Relaxed structures: I41md NbP(001) on Fm-3m NdS(100)

8 cells of NbP(001) on 5 of NdS(100), with [110] along [01-3]; the film is strained by −3.8% and −3.8% in the plane and +3.5% along its normal. The learned potential PET-MAD placed the film on the substrate, for up to three pairs of terminations. DFT then relaxed up to 6 Å on each side of the interface, with the rest of the substrate held and the rest of the film rigid, and the same atoms of each slab alone.

The interface (40 Nb, 25 Nd, 40 P and 25 S atoms), relaxed in r2SCAN+rVV10:
130
Lattice="4.0555 8.111 0 -8.111 4.0555 0 0 0 40.32" pbc="T T F"
S -2.027 2.035 6.593
S -6.082 6.091 6.593
S -2.027 6.091 6.593
S 2.029 6.091 6.593
S -2.027 10.146 6.593
Nd 0 0.007 6.851
Nd -4.056 4.062 6.851
Nd 0 4.062 6.851
Nd -4.056 8.118 6.851
Nd 0 8.118 6.851
S 0 0.006 9.681
Nd -2.027 2.033 9.663
S -4.056 4.062 9.681
S 0 4.062 9.681
Nd -6.082 6.089 9.663
Nd -2.027 6.089 9.663
Nd 2.029 6.089 9.663
S -4.056 8.117 9.681
S 0 8.117 9.681
Nd -2.027 10.144 9.663
Nd 0 0 12.62
S -2.028 2.028 12.62
Nd -4.056 4.056 12.62
Nd 0 4.055 12.62
S -6.083 6.083 12.62
S -2.028 6.083 12.62
S 2.028 6.083 12.62
Nd -4.056 8.111 12.62
Nd 0 8.111 12.62
S -2.028 10.139 12.62
S -8.089 4.059 15.423
S -0.021 4.054 15.423
S -4.055 8.09 15.432
S 0 8.134 15.434
Nd 2.028 6.084 15.493
Nd -2.018 2.031 15.587
S -4.055 4.056 15.585
Nd -6.092 6.082 15.587
Nd -2.025 6.091 15.582
Nd -2.03 10.134 15.581
Nd 0.097 4.111 18.227
S 2.029 6.086 18.239
Nd 3.96 8.063 18.228
Nd 0.059 8.029 18.261
Nd -4.114 8.197 18.257
S -1.949 2.004 18.613
Nd -4.055 4.058 18.552
S -6.161 6.114 18.613
S -1.988 6.155 18.634
S -2.069 10.07 18.638
Nb 2.027 6.09 20.731
Nb 0 2.034 20.793
Nb -2.029 8.118 20.807
Nb -1.078 5.141 20.924
Nb -5.134 7.001 20.924
Nb 1.078 9.234 20.925
Nb -2.978 11.094 20.926
Nb -4.056 4.062 21.23
P 0.969 4.09 21.779
P 0.049 7.165 21.779
P 3.086 8.089 21.779
P -4.106 9.071 21.78
P -1.922 3.094 21.913
P -6.189 5.031 21.914
P -3.063 6.164 21.916
P -0.993 10.072 21.917
Nb 0.492 5.585 23.748
Nb -4.548 10.651 23.749
Nb -1.509 1.509 23.79
Nb -5.571 3.551 23.831
Nb -2.54 4.574 23.831
Nb -6.601 6.616 23.79
Nb -3.556 7.634 23.812
Nb -0.499 8.602 23.812
P -3.534 2.525 24.845
P -0.502 3.556 24.835
P -7.609 4.569 24.835
P -4.577 5.6 24.845
P -1.517 6.593 24.838
P 1.537 7.587 24.82
P -5.593 8.649 24.82
P -2.538 9.643 24.838
Nb -2.027 3.048 26.776
Nb 1.014 4.062 26.776
Nb -6.083 5.076 26.776
Nb -3.041 6.09 26.776
Nb 0 7.104 26.776
Nb 3.042 8.118 26.776
Nb -4.055 9.132 26.776
Nb -1.014 10.145 26.776
P 0.001 2.036 27.791
P -4.055 4.063 27.791
P -1.013 5.077 27.791
P 2.029 6.091 27.791
P -5.068 7.105 27.791
P -2.027 8.119 27.791
P 1.015 9.133 27.791
P -3.041 11.16 27.791
Nb -3.547 2.541 29.708
Nb -0.505 3.555 29.708
Nb -7.602 4.569 29.708
Nb -4.56 5.582 29.708
Nb -1.519 6.596 29.708
Nb 1.523 7.61 29.708
Nb -5.574 8.624 29.708
Nb -2.533 9.638 29.708
P -1.519 1.525 30.74
P -5.575 3.553 30.74
P -2.533 4.567 30.74
P 0.509 5.581 30.74
P -6.589 6.595 30.74
P -3.547 7.609 30.74
P -0.505 8.623 30.74
P -4.561 10.65 30.74
Nb 0.006 2.034 32.692
Nb -4.05 4.061 32.692
Nb -1.008 5.075 32.692
Nb 2.034 6.089 32.692
Nb -5.063 7.103 32.692
Nb -2.022 8.117 32.692
Nb 1.02 9.131 32.692
Nb -3.036 11.159 32.692
P -2.025 3.048 33.675
P 1.017 4.062 33.675
P -6.08 5.075 33.675
P -3.038 6.089 33.675
P 0.003 7.103 33.675
P 3.045 8.117 33.675
P -4.052 9.131 33.675
P -1.011 10.145 33.675

The strained slab of I41md NbP(001) alone (40 Nb and 40 P atoms), relaxed in r2SCAN+rVV10:
80
Lattice="4.0555 8.111 0 -8.111 4.0555 0 0 0 25.92" pbc="T T F"
Nb 0.002 2.038 6.548
Nb -4.054 4.066 6.548
Nb -1.012 5.08 6.549
Nb 2.03 6.094 6.548
Nb -5.068 7.107 6.548
Nb -2.026 8.122 6.548
Nb 1.016 9.135 6.548
Nb -3.04 11.163 6.549
P -2.026 3.052 7.481
P 1.016 4.066 7.481
P -6.082 5.08 7.481
P -3.04 6.094 7.481
P 0.002 7.108 7.481
P 3.044 8.121 7.481
P -4.054 9.135 7.481
P -1.012 10.149 7.481
Nb -1.518 1.531 9.4
Nb -5.574 3.559 9.4
Nb -2.532 4.573 9.4
Nb 0.509 5.587 9.4
Nb -6.588 6.601 9.4
Nb -3.546 7.615 9.4
Nb -0.505 8.629 9.4
Nb -4.56 10.656 9.4
P -3.546 2.545 10.443
P -0.505 3.559 10.443
P -7.602 4.573 10.443
P -4.56 5.587 10.443
P -1.519 6.601 10.443
P 1.523 7.615 10.443
P -5.574 8.629 10.443
P -2.532 9.642 10.443
Nb -2.025 3.052 12.381
Nb 1.016 4.066 12.381
Nb -6.081 5.08 12.381
Nb -3.039 6.094 12.381
Nb 0.002 7.107 12.381
Nb 3.044 8.121 12.381
Nb -4.053 9.135 12.381
Nb -1.011 10.149 12.381
P 0.003 2.039 13.395
P -4.052 4.067 13.395
P -1.011 5.081 13.395
P 2.031 6.095 13.395
P -5.066 7.109 13.395
P -2.025 8.123 13.395
P 1.017 9.137 13.395
P -3.038 11.164 13.395
Nb -3.544 2.545 15.312
Nb -0.503 3.558 15.312
Nb -7.6 4.572 15.312
Nb -4.558 5.586 15.312
Nb -1.517 6.6 15.312
Nb 1.525 7.614 15.312
Nb -5.572 8.628 15.312
Nb -2.531 9.642 15.312
P -1.517 1.529 16.345
P -5.572 3.557 16.345
P -2.531 4.571 16.345
P 0.511 5.585 16.345
P -6.586 6.599 16.345
P -3.545 7.612 16.345
P -0.503 8.626 16.345
P -4.559 10.654 16.345
Nb 0.008 2.037 18.296
Nb -4.047 4.065 18.296
Nb -1.006 5.079 18.296
Nb 2.036 6.093 18.296
Nb -5.061 7.107 18.296
Nb -2.02 8.121 18.296
Nb 1.022 9.135 18.296
Nb -3.034 11.162 18.296
P -2.022 3.052 19.279
P 1.019 4.065 19.279
P -6.078 5.079 19.279
P -3.036 6.093 19.279
P 0.005 7.107 19.279
P 3.047 8.121 19.279
P -4.05 9.135 19.279
P -1.008 10.149 19.279
